Relaxed structures: I4/mcm Mo5Si3(101) on Pna21 CdP2(010)

2 cells of Mo5Si3(101) on 2 of CdP2(010), with [010] along [100]; the film is strained by +3.0% and −4.3% in the plane and +1.0% along its normal. The learned potential PET-MAD placed the film on the substrate, for up to three pairs of terminations. DFT then relaxed up to 6 Å on each side of the interface, with the rest of the substrate held and the rest of the film rigid, and the same atoms of each slab alone.

The interface (28 Cd, 60 Mo, 56 P and 36 Si atoms), relaxed in r2SCAN+rVV10:
180
Lattice="0 9.9192 0 -10.3401 0 0 0 0 46.08" pbc="T T F"
Cd -5.304 1.208 7.139
Cd -0.134 1.208 7.139
P -7.185 9.587 7.562
P -2.014 9.587 7.562
P -8.476 1.167 8.621
P -3.306 1.167 8.621
P -5.917 8.567 9.02
P -0.747 8.567 9.02
Cd -7.952 3.349 9.787
Cd -2.782 3.349 9.787
P -9.641 9.915 10.065
P -4.471 9.915 10.065
P -9.675 5.179 10.182
P -4.505 5.179 10.182
Cd -7.695 8.373 10.893
Cd -2.525 8.373 10.893
P -5.921 3.811 11.234
P -0.75 3.811 11.234
P -8.575 6.155 11.789
P -3.405 6.155 11.789
Cd -5.185 1.514 12.042
Cd -0.015 1.514 12.042
P -6.998 4.927 12.749
P -1.828 4.927 12.749
P -6.983 9.857 12.963
P -1.813 9.857 12.963
Cd -10.337 6.48 13.648
Cd -5.167 6.48 13.648
P -8.55 1.186 13.872
P -3.38 1.186 13.872
P -5.965 8.733 14.507
P -0.795 8.733 14.507
Cd -7.752 3.439 14.73
Cd -2.582 3.439 14.73
P -9.568 0.062 15.415
P -4.398 0.062 15.415
P -9.568 5.022 15.664
P -4.398 5.022 15.664
Cd -7.752 8.398 16.349
Cd -2.582 8.398 16.349
P -5.965 3.774 16.573
P -0.795 3.774 16.573
P -8.55 6.145 17.208
P -3.38 6.145 17.208
Cd -10.337 1.521 17.432
Cd -5.167 1.521 17.432
P -6.983 4.897 18.116
P -1.813 4.897 18.116
P -6.983 9.857 18.366
P -1.813 9.857 18.366
Cd -10.337 6.48 19.05
Cd -5.167 6.48 19.05
P -8.55 1.186 19.274
P -3.38 1.186 19.274
P -5.965 8.733 19.909
P -0.795 8.733 19.909
Cd -7.752 3.439 20.133
Cd -2.582 3.439 20.133
P -9.543 0.038 20.816
P -4.375 0.02 20.811
P -4.363 5.066 21.036
P -9.424 5.21 21.189
Cd -2.644 8.234 21.641
P -5.814 3.634 21.816
Cd -7.716 8.459 21.909
P -0.772 4.005 21.973
Cd -0.172 1.669 22.527
P -3.511 6.113 22.733
Cd -4.776 1.596 22.881
P -8.254 6.079 22.868
P -1.758 9.838 23.424
P -6.891 4.457 23.499
P -7.054 0.54 23.603
P -2.036 4.709 23.598
P -0.234 8.524 24.152
P -8.74 1.662 24.434
P -3.285 0.694 24.807
Cd -9.588 4.527 24.814
Cd -4.941 5.534 24.893
P -4.471 8.806 25.245
Cd -1.409 6.577 25.428
P -6.514 9.511 25.441
P -9.633 9.883 25.624
Cd -7.516 6.699 25.846
Mo -8.982 2.195 26.849
Mo -3.805 7.261 26.97
Mo -7.948 9.23 27.247
Si -4.479 2.752 27.282
Mo -2.725 4.595 27.31
Mo -5.043 0.139 27.446
Si -7.829 4.362 27.42
Si -9.707 7.561 27.397
Si -2.604 9.475 27.357
Mo -10.211 5.087 27.564
Mo -0.305 0.246 27.807
Si -0.849 2.76 27.817
Mo -5.508 5.192 27.757
Si -5.96 7.699 28.039
Mo -6.774 2.178 28.255
Mo -1.603 7.196 28.323
Mo -2.802 1.628 28.926
Mo -7.952 6.545 28.999
Si -8.746 1.064 29.286
Si -3.596 6.037 29.354
Mo -1.706 4.407 29.613
Mo -4.036 8.577 29.648
Mo -9.219 3.596 29.662
Si -6.86 4.362 29.707
Mo -6.864 9.393 29.662
Si -1.695 9.364 29.73
Mo -4.464 3.63 29.842
Mo -9.621 8.618 29.869
Si -4.94 1.105 30.075
Si -10.129 6.063 30.073
Mo -0.502 1.686 30.493
Mo -5.664 6.62 30.521
Mo -6.952 2.191 31.148
Mo -1.775 7.156 31.158
Si -2.552 2.768 31.493
Si -7.713 7.728 31.51
Mo -3.021 0.269 31.794
Mo -8.186 5.224 31.788
Si -5.81 4.415 31.906
Mo -0.65 4.41 31.885
Mo -5.816 9.371 31.887
Si -0.641 9.39 31.914
Mo -8.584 0.248 32.014
Mo -3.415 5.191 32.018
Si -9.046 2.769 32.297
Si -3.876 7.729 32.297
Mo -4.668 2.205 32.683
Mo -9.838 7.164 32.683
Mo -0.738 1.686 33.334
Mo -5.908 6.646 33.334
Si -6.704 1.128 33.718
Si -1.534 6.087 33.718
Mo -7.14 3.653 33.989
Mo -1.97 8.613 33.989
Mo -9.936 4.436 34.098
Si -4.757 4.429 34.083
Si -9.927 9.388 34.083
Mo -4.766 9.396 34.098
Mo -2.38 3.645 34.221
Mo -7.55 8.604 34.221
Si -2.848 1.132 34.478
Si -8.018 6.092 34.478
Mo -8.809 1.692 34.876
Mo -3.639 6.651 34.876
Mo -4.871 2.208 35.503
Mo -10.041 7.168 35.503
Si -0.498 2.767 35.908
Si -5.668 7.727 35.908
Mo -0.945 0.208 36.14
Mo -6.115 5.168 36.14
Si -3.686 4.422 36.267
Mo -8.888 4.462 36.341
Si -8.856 9.382 36.267
Mo -3.718 9.422 36.341
Mo -6.511 0.241 36.405
Mo -1.341 5.201 36.405
Si -7.018 2.752 36.584
Si -1.847 7.711 36.584
Mo -2.599 2.241 37.144
Mo -7.77 7.2 37.144
Mo -9.052 1.635 37.68
Mo -3.882 6.594 37.68
Mo -5.11 3.672 38.14
Mo -10.28 8.631 38.14
Si -4.576 1.124 38.26
Si -9.746 6.084 38.26
Mo -0.344 3.675 38.426
Mo -5.514 8.634 38.426
Mo -7.855 4.267 38.554
Mo -2.685 9.226 38.554
Si -0.934 1.085 38.724
Si -2.732 4.397 38.664
Si -6.104 6.045 38.724
Si -7.902 9.357 38.664
Mo -6.877 1.784 38.976
Mo -1.707 6.743 38.976

The strained slab of I4/mcm Mo5Si3(101) alone (60 Mo and 36 Si atoms), relaxed in r2SCAN+rVV10:
96
Lattice="0 9.9192 0 -10.3401 0 0 0 0 25.6" pbc="T T F"
Mo -8.879 2.073 6.804
Mo -3.709 7.033 6.804
Si -4.499 2.828 7.04
Si -9.669 7.787 7.04
Si -7.882 4.437 7.121
Si -2.712 9.397 7.121
Mo -2.726 4.638 7.185
Mo -7.896 9.598 7.185
Mo -5.107 0.288 7.423
Mo -10.277 5.248 7.423
Mo -0.315 0.22 7.632
Si -0.821 2.79 7.571
Mo -5.485 5.18 7.632
Si -5.991 7.749 7.571
Mo -6.716 2.26 8.128
Mo -1.546 7.22 8.128
Mo -2.796 1.638 8.657
Mo -7.966 6.598 8.657
Si -8.74 1.114 9.204
Si -3.57 6.073 9.204
Mo -9.231 3.601 9.391
Mo -1.703 4.412 9.426
Mo -4.061 8.561 9.391
Mo -6.873 9.372 9.426
Si -6.902 4.436 9.525
Si -1.732 9.395 9.525
Mo -4.467 3.678 9.631
Mo -9.637 8.638 9.63
Si -4.926 1.117 9.898
Si -10.096 6.077 9.898
Mo -0.529 1.7 10.293
Mo -5.699 6.66 10.293
Mo -6.936 2.222 10.945
Mo -1.766 7.181 10.945
Si -2.567 2.779 11.287
Si -7.737 7.739 11.287
Mo -3.027 0.269 11.59
Mo -8.197 5.229 11.59
Si -5.813 4.448 11.697
Mo -0.653 4.424 11.681
Mo -5.823 9.383 11.681
Si -0.643 9.407 11.697
Mo -8.588 0.255 11.818
Mo -3.417 5.214 11.818
Si -9.051 2.786 12.088
Si -3.881 7.746 12.088
Mo -4.673 2.222 12.474
Mo -9.843 7.182 12.474
Mo -0.742 1.704 13.125
Mo -5.912 6.663 13.125
Si -6.709 1.145 13.51
Si -1.539 6.105 13.51
Mo -7.144 3.67 13.78
Mo -1.974 8.63 13.78
Si -4.761 4.446 13.874
Mo -9.94 4.453 13.89
Si -9.931 9.406 13.874
Mo -4.77 9.413 13.89
Mo -2.385 3.662 14.012
Mo -7.555 8.622 14.012
Si -2.852 1.15 14.27
Si -8.022 6.109 14.27
Mo -8.814 1.709 14.667
Mo -3.644 6.669 14.667
Mo -4.876 2.226 15.294
Mo -10.046 7.185 15.294
Si -0.503 2.785 15.7
Si -5.673 7.744 15.7
Mo -0.949 0.225 15.931
Mo -6.119 5.185 15.931
Si -3.691 4.44 16.059
Mo -8.893 4.48 16.132
Si -8.861 9.399 16.059
Mo -3.723 9.44 16.132
Mo -6.516 0.259 16.197
Mo -1.345 5.219 16.197
Si -7.022 2.769 16.375
Si -1.852 7.729 16.375
Mo -2.604 2.259 16.935
Mo -7.774 7.218 16.935
Mo -9.056 1.652 17.472
Mo -3.886 6.612 17.472
Mo -5.114 3.689 17.932
Mo -10.285 8.649 17.932
Si -4.581 1.142 18.052
Si -9.751 6.101 18.052
Mo -0.349 3.692 18.217
Mo -5.519 8.652 18.217
Mo -7.859 4.284 18.345
Mo -2.689 9.244 18.345
Si -0.938 1.103 18.516
Si -2.736 4.415 18.455
Si -6.108 6.062 18.516
Si -7.906 9.375 18.455
Mo -6.881 1.801 18.767
Mo -1.711 6.761 18.767

The interface (28 Cd, 60 Mo, 56 P and 36 Si atoms), relaxed in r2SCAN+rVV10:
180
Lattice="0 9.9192 0 -10.3401 0 0 0 0 46.08" pbc="T T F"
Cd -5.304 1.208 7.085
Cd -0.134 1.208 7.085
P -7.185 9.587 7.507
P -2.014 9.587 7.507
P -8.476 1.167 8.566
P -3.306 1.167 8.566
P -5.917 8.567 8.966
P -0.747 8.567 8.966
Cd -7.952 3.349 9.733
Cd -2.782 3.349 9.733
P -9.641 9.915 10.01
P -4.471 9.915 10.01
P -9.675 5.179 10.127
P -4.505 5.179 10.127
Cd -7.695 8.373 10.838
Cd -2.525 8.373 10.838
P -5.921 3.811 11.179
P -0.75 3.811 11.179
P -8.575 6.155 11.734
P -3.405 6.155 11.734
Cd -5.185 1.514 11.987
Cd -0.015 1.514 11.987
P -6.998 4.927 12.695
P -1.828 4.927 12.695
P -6.983 9.857 12.908
P -1.813 9.857 12.908
Cd -10.337 6.48 13.593
Cd -5.167 6.48 13.593
P -8.55 1.186 13.817
P -3.38 1.186 13.817
P -5.965 8.733 14.452
P -0.795 8.733 14.452
Cd -7.752 3.439 14.676
Cd -2.582 3.439 14.676
P -9.568 0.062 15.36
P -4.398 0.062 15.36
P -9.568 5.022 15.61
P -4.398 5.022 15.61
Cd -7.752 8.398 16.294
Cd -2.582 8.398 16.294
P -5.965 3.774 16.518
P -0.795 3.774 16.518
P -8.55 6.145 17.153
P -3.38 6.145 17.153
Cd -10.337 1.521 17.377
Cd -5.167 1.521 17.377
P -6.983 4.897 18.062
P -1.813 4.897 18.062
P -6.983 9.857 18.311
P -1.813 9.857 18.311
Cd -10.337 6.48 18.996
Cd -5.167 6.48 18.996
P -8.55 1.186 19.219
P -3.38 1.186 19.219
P -5.965 8.733 19.854
P -0.795 8.733 19.854
Cd -7.752 3.439 20.078
Cd -2.582 3.439 20.078
P -4.349 0.016 20.757
P -9.609 0.099 20.774
P -4.269 5.15 21.045
P -9.714 4.955 21.059
Cd -7.856 8.322 21.526
P -5.868 3.808 21.727
Cd -2.547 8.335 21.745
P -0.883 3.787 22.206
P -8.549 6.107 22.48
Cd -4.95 1.679 22.642
P -3.363 6.129 22.781
Cd -10.205 1.588 22.93
P -6.91 0.115 23.138
P -7.046 4.734 23.284
P -1.805 0.057 23.675
P -1.837 4.9 23.949
P -3.279 1.457 24.508
Cd -5.4 6.115 24.521
P -8.266 0.919 24.633
Cd -9.9 6.302 24.641
P -6.018 8.712 24.588
Cd -7.937 3.478 25.342
P -9.179 9.029 25.535
P -4.401 9.813 25.524
Cd -3.13 7.343 25.558
P -1.016 9.376 25.608
Mo -1.497 5.262 26.436
Mo -6.508 0.322 26.58
Mo -0.056 0.823 27.249
Mo -5.172 5.677 27.272
Si -9.685 6.282 27.484
Si -4.525 1.562 27.568
Si -1.208 3.039 27.578
Si -6.357 7.922 27.618
Mo -1.129 7.981 27.595
Mo -6.314 3.25 27.691
Mo -4.047 8.943 27.812
Mo -9.159 3.83 27.855
Mo -8.75 8.721 27.981
Mo -3.537 3.883 28.097
Si -8.202 1.467 28.172
Si -3.048 6.41 28.223
Mo -2.315 0.869 28.594
Mo -7.507 5.834 28.634
Mo -6.239 0.333 29.288
Mo -1.055 5.275 29.291
Si -0.286 9.646 29.567
Si -5.484 4.732 29.692
Mo -10.164 2.304 29.923
Mo -5.01 7.267 29.91
Mo -2.191 8.057 29.919
Mo -7.339 3.075 29.971
Si -2.181 3.054 30.001
Si -7.367 8.037 29.98
Mo -9.777 7.233 30.146
Mo -4.6 2.283 30.172
Si -9.26 4.715 30.381
Si -4.101 9.682 30.392
Mo -8.55 0.35 30.765
Mo -3.375 5.299 30.801
Mo -2.095 0.839 31.429
Mo -7.278 5.814 31.447
Si -6.522 1.42 31.847
Si -1.346 6.396 31.808
Mo -0.87 3.87 32.09
Mo -6.042 8.823 32.091
Mo -8.416 3.077 32.201
Si -3.241 3.074 32.199
Si -8.411 8.034 32.199
Mo -3.246 8.037 32.201
Mo -5.624 3.856 32.313
Mo -0.454 8.816 32.313
Si -0.014 1.423 32.59
Si -5.184 6.383 32.59
Mo -4.392 0.859 32.976
Mo -9.562 5.818 32.976
Mo -8.323 0.34 33.627
Mo -3.153 5.3 33.627
Si -7.526 4.742 34.011
Si -2.356 9.701 34.011
Mo -1.9 2.314 34.286
Mo -7.07 7.274 34.286
Mo -9.457 3.081 34.382
Si -4.289 3.084 34.383
Si -9.459 8.043 34.383
Mo -4.287 8.04 34.382
Mo -6.667 2.303 34.508
Mo -1.497 7.262 34.508
Si -1.021 4.764 34.753
Si -6.191 9.724 34.753
Mo -0.251 0.345 35.176
Mo -5.421 5.305 35.176
Mo -4.154 0.862 35.827
Mo -9.324 5.822 35.827
Si -8.562 1.404 36.212
Si -3.392 6.363 36.212
Mo -2.943 3.851 36.443
Mo -8.113 8.81 36.443
Si -5.357 3.062 36.562
Mo -0.185 3.133 36.6
Si -0.187 8.022 36.562
Mo -5.355 8.093 36.6
Mo -7.702 3.828 36.658
Mo -2.532 8.788 36.658
Si -2.052 1.388 37.039
Si -7.222 6.348 37.039
Mo -6.436 0.886 37.427
Mo -1.266 5.845 37.427
Mo -10.336 0.276 37.92
Mo -5.166 5.235 37.92
Si -9.497 4.828 38.411
Si -4.327 9.787 38.411
Mo -3.928 2.457 38.47
Mo -9.098 7.416 38.47
Mo -8.726 2.302 38.665
Mo -3.556 7.261 38.665
Si -6.376 3.143 38.847
Mo -1.178 3.095 38.758
Mo -6.348 8.054 38.758
Si -1.206 8.102 38.847
Si -2.967 4.77 39.033
Si -8.137 9.729 39.033

The strained slab of I4/mcm Mo5Si3(101) alone (60 Mo and 36 Si atoms), relaxed in r2SCAN+rVV10:
96
Lattice="0 9.9192 0 -10.3401 0 0 0 0 25.6" pbc="T T F"
Mo -6.467 0.312 6.705
Mo -1.297 5.272 6.705
Mo -0.104 0.592 7.119
Mo -5.274 5.552 7.119
Si -4.401 1.566 7.272
Si -9.571 6.526 7.273
Si -1.163 2.912 7.405
Si -6.333 7.871 7.405
Mo -6.311 3.177 7.553
Mo -1.142 8.136 7.553
Mo -9.177 3.975 7.754
Mo -4.006 8.934 7.754
Si -8.287 1.552 7.927
Mo -3.478 3.92 7.923
Si -3.117 6.511 7.928
Mo -8.648 8.88 7.923
Mo -2.33 0.872 8.502
Mo -7.5 5.832 8.502
Mo -6.24 0.38 9.121
Mo -1.07 5.34 9.122
Si -5.467 4.718 9.544
Si -0.296 9.678 9.544
Mo -10.165 2.298 9.739
Mo -4.995 7.258 9.739
Mo -7.335 3.063 9.819
Mo -2.165 8.022 9.819
Si -2.174 3.085 9.869
Si -7.345 8.044 9.869
Mo -4.58 2.303 10.03
Mo -9.75 7.263 10.03
Si -9.264 4.718 10.269
Si -4.094 9.678 10.269
Mo -8.532 0.343 10.664
Mo -3.362 5.302 10.664
Mo -2.1 0.846 11.325
Mo -7.271 5.806 11.325
Si -6.508 1.424 11.706
Si -1.338 6.383 11.706
Mo -0.86 3.851 11.969
Mo -6.03 8.81 11.969
Mo -8.41 3.07 12.078
Si -3.235 3.067 12.075
Si -8.405 8.026 12.075
Mo -3.24 8.029 12.078
Mo -5.617 3.849 12.19
Mo -0.447 8.808 12.19
Si -0.008 1.416 12.467
Si -5.178 6.375 12.467
Mo -4.386 0.852 12.853
Mo -9.556 5.811 12.853
Mo -8.317 0.333 13.504
Mo -3.147 5.293 13.504
Si -7.52 4.734 13.888
Si -2.35 9.694 13.888
Mo -1.894 2.307 14.163
Mo -7.064 7.267 14.163
Mo -9.451 3.073 14.259
Si -4.282 3.076 14.26
Si -9.453 8.036 14.26
Mo -4.281 8.033 14.259
Mo -6.661 2.296 14.385
Mo -1.491 7.255 14.385
Si -1.015 4.757 14.63
Si -6.185 9.717 14.63
Mo -0.245 0.338 15.052
Mo -5.415 5.298 15.052
Mo -4.147 0.855 15.704
Mo -9.318 5.814 15.704
Si -8.556 1.396 16.089
Si -3.386 6.356 16.089
Mo -2.937 3.844 16.32
Mo -8.107 8.803 16.32
Si -5.351 3.055 16.439
Si -0.181 8.014 16.439
Mo -0.179 3.126 16.477
Mo -7.696 3.821 16.535
Mo -5.349 8.085 16.477
Mo -2.526 8.781 16.535
Si -2.046 1.381 16.916
Si -7.216 6.34 16.916
Mo -6.43 0.878 17.304
Mo -1.26 5.838 17.304
Mo -10.33 0.269 17.796
Mo -5.16 5.228 17.796
Mo -3.921 2.449 18.347
Si -9.491 4.821 18.287
Mo -9.091 7.409 18.347
Si -4.321 9.78 18.287
Mo -8.72 2.295 18.541
Mo -3.55 7.254 18.541
Mo -1.172 3.087 18.634
Mo -6.342 8.047 18.634
Si -6.37 3.135 18.724
Si -1.2 8.095 18.724
Si -2.961 4.762 18.91
Si -8.131 9.722 18.91

The interface (28 Cd, 60 Mo, 56 P and 36 Si atoms), relaxed in r2SCAN+rVV10:
180
Lattice="0 9.9192 0 -10.3401 0 0 0 0 46.08" pbc="T T F"
Cd -5.304 1.208 6.899
Cd -0.134 1.208 6.899
P -7.185 9.587 7.321
P -2.014 9.587 7.321
P -8.476 1.167 8.38
P -3.306 1.167 8.38
P -5.917 8.567 8.78
P -0.747 8.567 8.78
Cd -7.952 3.349 9.547
Cd -2.782 3.349 9.547
P -9.641 9.915 9.824
P -4.471 9.915 9.824
P -9.675 5.179 9.941
P -4.505 5.179 9.941
Cd -7.695 8.373 10.652
Cd -2.525 8.373 10.652
P -5.921 3.811 10.993
P -0.75 3.811 10.993
P -8.575 6.155 11.548
P -3.405 6.155 11.548
Cd -5.185 1.514 11.801
Cd -0.015 1.514 11.801
P -6.998 4.927 12.509
P -1.828 4.927 12.509
P -6.983 9.857 12.723
P -1.813 9.857 12.723
Cd -10.337 6.48 13.408
Cd -5.167 6.48 13.408
P -8.55 1.186 13.631
P -3.38 1.186 13.631
P -5.965 8.733 14.266
P -0.795 8.733 14.266
Cd -7.752 3.439 14.49
Cd -2.582 3.439 14.49
P -9.568 0.062 15.175
P -4.398 0.062 15.175
P -9.568 5.022 15.424
P -4.398 5.022 15.424
Cd -7.752 8.398 16.109
Cd -2.582 8.398 16.109
P -5.965 3.774 16.332
P -0.795 3.774 16.332
P -8.55 6.145 16.967
P -3.38 6.145 16.967
Cd -10.337 1.521 17.191
Cd -5.167 1.521 17.191
P -6.983 4.897 17.876
P -1.813 4.897 17.876
P -6.983 9.857 18.125
P -1.813 9.857 18.125
Cd -10.337 6.48 18.81
Cd -5.167 6.48 18.81
P -8.55 1.186 19.033
P -3.38 1.186 19.033
P -5.965 8.733 19.668
P -0.795 8.733 19.668
Cd -7.752 3.439 19.892
Cd -2.582 3.439 19.892
P -9.529 0.034 20.59
P -4.4 0.027 20.566
P -4.315 5.092 20.87
P -9.426 5.168 20.862
Cd -2.657 8.249 21.389
P -5.866 3.749 21.649
P -0.679 3.855 21.613
Cd -7.726 8.412 21.6
Cd -10.216 1.682 22.502
P -8.341 6.09 22.544
Cd -5.069 1.561 22.571
P -3.302 6.063 22.562
P -1.87 0.193 23.025
P -6.957 4.54 23.332
P -1.816 4.565 23.311
P -7.131 0.278 23.472
P -0.693 8.525 23.914
P -3.284 1.159 24.38
Cd -10.093 5.691 24.456
P -8.607 1.367 24.712
Cd -4.881 5.617 24.683
P -6.467 9.18 25.266
P -4.162 9.315 25.264
P -10.12 9.831 25.402
Cd -2.326 7.15 25.466
Cd -7.585 6.783 25.667
Si -4.689 2.913 26.977
Mo -8.154 9.79 26.979
Si -8.214 4.588 27.146
Mo -3.039 4.784 27.123
Si -9.897 8.008 27.09
Mo -5.375 0.424 27.281
Mo -0.184 5.574 27.31
Si -2.952 9.602 27.268
Mo -0.603 0.54 27.544
Si -0.942 3.076 27.531
Mo -5.671 5.338 27.485
Si -5.949 7.888 27.781
Mo -6.913 2.601 28.095
Mo -1.732 7.574 28.231
Mo -2.975 1.964 28.662
Mo -8.169 6.933 28.671
Si -8.94 1.406 28.915
Si -3.797 6.392 28.968
Mo -9.417 3.915 29.377
Si -7.088 4.749 29.439
Mo -1.922 4.724 29.362
Mo -4.205 8.907 29.442
Mo -7.062 9.678 29.354
Si -1.885 9.743 29.526
Mo -4.677 3.943 29.579
Mo -9.814 8.954 29.594
Si -5.137 1.426 29.806
Si -10.306 6.382 29.843
Mo -0.655 2.042 30.214
Mo -5.856 6.935 30.246
Mo -7.16 2.514 30.871
Mo -1.969 7.487 30.929
Si -2.743 3.073 31.23
Si -7.906 8.04 31.238
Mo -8.383 5.541 31.519
Mo -3.209 0.584 31.56
Si -6.006 4.729 31.645
Mo -0.862 4.74 31.629
Mo -6.022 9.698 31.624
Mo -8.768 0.574 31.747
Mo -3.612 5.512 31.747
Si -0.816 9.722 31.668
Si -9.261 3.11 32.035
Si -4.091 8.054 32.045
Mo -4.857 2.523 32.416
Mo -10.027 7.482 32.416
Mo -0.926 2.005 33.067
Mo -6.096 6.964 33.067
Si -6.893 1.446 33.452
Si -1.723 6.406 33.452
Mo -7.328 3.971 33.722
Mo -2.158 8.931 33.722
Mo -10.123 4.748 33.842
Si -4.946 4.752 33.841
Si -10.116 9.712 33.841
Mo -4.953 9.708 33.842
Mo -2.566 3.961 33.956
Mo -7.736 8.92 33.956
Si -3.044 1.435 34.196
Si -8.214 6.395 34.196
Mo -8.988 2.004 34.602
Mo -3.818 6.963 34.602
Mo -5.059 2.527 35.226
Mo -10.229 7.486 35.226
Si -0.673 3.079 35.646
Si -5.843 8.038 35.646
Mo -1.134 0.522 35.893
Mo -6.304 5.482 35.893
Si -3.884 4.72 36.027
Si -9.054 9.68 36.027
Mo -9.071 4.768 36.084
Mo -3.901 9.728 36.084
Mo -6.696 0.536 36.174
Mo -1.526 5.495 36.174
Si -7.186 3.069 36.339
Si -2.016 8.029 36.339
Mo -2.798 2.45 36.787
Mo -7.968 7.41 36.787
Mo -9.228 1.989 37.383
Mo -4.058 6.949 37.383
Mo -5.231 3.856 37.95
Mo -0.061 8.815 37.95
Si -4.843 1.273 38.037
Si -10.012 6.232 38.037
Mo -0.598 3.856 38.218
Mo -5.768 8.816 38.218
Mo -8.012 4.65 38.316
Mo -2.842 9.609 38.316
Si -2.906 4.87 38.402
Si -8.076 9.829 38.402
Si -0.948 1.291 38.619
Si -6.118 6.25 38.619
Mo -7.017 2.211 38.785
Mo -1.847 7.17 38.785
Mo -3.009 2.534 39.224
Mo -8.18 7.494 39.224

The strained slab of I4/mcm Mo5Si3(101) alone (60 Mo and 36 Si atoms), relaxed in r2SCAN+rVV10:
96
Lattice="0 9.9192 0 -10.3401 0 0 0 0 25.6" pbc="T T F"
Si -4.712 3.052 6.643
Si -9.881 8.011 6.642
Si -8.114 4.683 6.888
Mo -2.893 4.758 6.929
Si -2.944 9.642 6.888
Mo -8.065 9.718 6.929
Mo -5.325 0.593 7.085
Mo -0.155 5.552 7.084
Mo -0.478 0.421 7.242
Mo -5.649 5.38 7.242
Si -0.863 2.997 7.265
Si -6.033 7.957 7.265
Mo -6.884 2.611 7.83
Mo -1.713 7.571 7.83
Mo -2.989 1.991 8.276
Mo -8.159 6.951 8.277
Si -8.939 1.469 8.644
Si -3.77 6.428 8.642
Mo -9.388 3.967 9.072
Mo -1.895 4.721 9.066
Si -7.067 4.8 9.15
Mo -4.218 8.927 9.073
Mo -7.064 9.681 9.066
Si -1.897 9.759 9.149
Mo -4.661 3.985 9.255
Mo -9.831 8.944 9.256
Si -5.105 1.453 9.54
Si -10.275 6.412 9.54
Mo -0.674 2.033 9.887
Mo -5.844 6.992 9.887
Mo -7.135 2.537 10.562
Mo -1.965 7.496 10.562
Si -2.722 3.096 10.931
Si -7.892 8.055 10.931
Mo -3.195 0.613 11.216
Mo -8.366 5.572 11.216
Si -5.986 4.768 11.329
Mo -0.832 4.756 11.333
Mo -6.002 9.716 11.333
Si -0.816 9.727 11.329
Mo -8.767 0.575 11.425
Mo -3.596 5.535 11.425
Si -9.245 3.114 11.713
Si -4.075 8.073 11.713
Mo -4.845 2.54 12.1
Mo -10.015 7.5 12.1
Mo -0.915 2.022 12.751
Mo -6.085 6.981 12.751
Si -6.881 1.463 13.135
Si -1.711 6.423 13.135
Mo -7.317 3.988 13.406
Mo -2.147 8.948 13.406
Mo -10.111 4.766 13.526
Si -4.934 4.769 13.524
Si -10.104 9.729 13.524
Mo -4.941 9.725 13.526
Mo -2.554 3.978 13.64
Mo -7.724 8.937 13.64
Si -3.033 1.452 13.879
Si -8.203 6.412 13.879
Mo -8.976 2.021 14.286
Mo -3.806 6.98 14.286
Mo -5.047 2.544 14.91
Mo -10.217 7.503 14.91
Si -0.661 3.096 15.329
Si -5.831 8.055 15.329
Mo -1.122 0.539 15.577
Mo -6.292 5.499 15.577
Si -3.872 4.737 15.711
Si -9.042 9.697 15.711
Mo -9.06 4.785 15.767
Mo -3.89 9.745 15.767
Mo -6.685 0.553 15.858
Mo -1.515 5.513 15.858
Si -7.175 3.086 16.023
Si -2.005 8.046 16.023
Mo -2.787 2.467 16.471
Mo -7.957 7.427 16.471
Mo -9.216 2.006 17.066
Mo -4.046 6.966 17.066
Mo -5.22 3.873 17.633
Mo -0.05 8.832 17.633
Si -4.831 1.29 17.721
Si -10.001 6.249 17.721
Mo -0.587 3.873 17.902
Mo -5.757 8.833 17.902
Mo -8 4.667 17.999
Mo -2.83 9.626 17.999
Si -2.894 4.887 18.086
Si -8.064 9.847 18.086
Si -0.937 1.308 18.302
Si -6.107 6.268 18.302
Mo -7.005 2.228 18.469
Mo -1.835 7.187 18.469
Mo -2.998 2.551 18.908
Mo -8.168 7.511 18.908
